Relaxed surfaces of Cd4GeS6 (Cc)

Miller indices refer to the conventional cell with roughly a = 12.5 Å, b = 7.2 Å, c = 12.5 Å, beta = 110.2°. A slab's termination, or an adsorbate's site, needn't be the most stable one. Unless it was free, the lattice is the bulk crystal's, which may come from another functional.

A (201) slab (24 Cd, 6 Ge and 36 S atoms), relaxed in r2SCAN with the first 27 atoms held:
66
Lattice="7.1654 0 0 3.5827 15.7777 0 0 0 28.6297" pbc="T T F"
Cd 5.014 14.46 11.64
S 5.34 4.178 11.826
Cd 2.819 4.405 12.013
S 9.123 13.428 12.168
S 1.608 6.638 12.442
Cd 6.356 1.989 12.635
Ge 5.523 9.151 12.929
S 3.728 10.451 12.987
S 1.695 2.423 13.258
Cd 6.59 5.731 13.439
S 7.306 10.343 13.376
Cd 2.151 8.654 13.958
S 5.408 14.15 14.144
Cd 7.929 14.376 14.33
S 5.208 7.621 14.486
S 5.557 0.831 14.76
Cd 4.392 11.96 14.953
Ge 1.642 3.345 15.247
S 3.437 4.644 15.305
S 9.053 12.394 15.575
S 7.025 4.537 15.694
Cd 4.158 15.702 15.757
Cd 5.014 2.847 16.275
S 8.923 8.343 16.461
Cd 6.402 8.57 16.648
S 1.958 1.814 16.804
S 5.191 10.802 17.077
S 1.838 0.114 7.061
S 5.327 2.579 7.65
Cd 6.763 0.607 7.957
S 3.882 6.176 8.376
S 7.359 6.322 8.394
Cd 6.36 14.092 8.405
Cd 3.232 1.633 8.535
S 8.945 14.089 8.498
Ge 2.037 5.295 8.72
Cd 5.705 4.442 9.282
S 8.886 10.075 9.407
S 1.716 3.428 9.746
S 5.546 12.46 10.133
Cd 3.986 10.427 10.236
Cd 7.969 7.984 10.394
Ge 8.827 14.895 10.555
S 7.024 0.467 10.691
S 3.432 0.314 10.864
S 5.425 8.337 10.873
Cd 7.739 11.501 11.109
Cd 2.913 6.204 17.244
S 7.547 14.781 17.48
Ge 9.272 13.331 17.603
S 5.285 6.715 17.993
S 4.008 14.359 17.993
Cd 2.931 9.936 18.173
Cd 6.206 12.73 18.205
S 5.485 2.655 18.723
Cd 0.773 2.695 19.115
S 8.617 11.881 19.107
Cd 3.854 0.787 19.207
S 1.781 5.089 19.162
Ge 5.076 7.47 20.114
Cd 8.381 7.219 20.203
Cd 3.828 4.057 20.402
S 3.248 8.73 20.373
S 6.686 8.92 20.403
S 2.431 1.895 20.825
S 5.196 5.789 21.507

A (001) slab (8 Cd, 2 Ge and 12 S atoms), relaxed in r2SCAN with the first 10 atoms held:
22
Lattice="7.1654 0 0 3.5827 6.2315 0 0 0 24.1389" pbc="T T F"
S 8.773 4.035 9.662
S 5.208 6.213 10.297
Cd 2.819 2.224 11.036
Cd 6.59 4.17 11.003
S 5.34 1.933 11.08
S 3.437 4.832 13.059
Cd 6.356 1.072 13.25
S 1.695 1.825 13.343
S 7.025 5.05 13.399
Ge 8.808 3.921 13.987
S 7.251 0.677 7.139
S 5.523 4.145 7.182
S 3.568 1.338 7.69
Cd 7.581 3.019 7.749
Ge 5.567 6.132 8.037
Cd 5.494 0.291 8.93
Cd 4.941 4.325 15.029
S 5.525 1.867 15.546
Cd 7.58 6.201 16.031
Cd 7.961 1.679 16.221
S 9.024 4.003 16.224
S 5.372 5.834 17.02
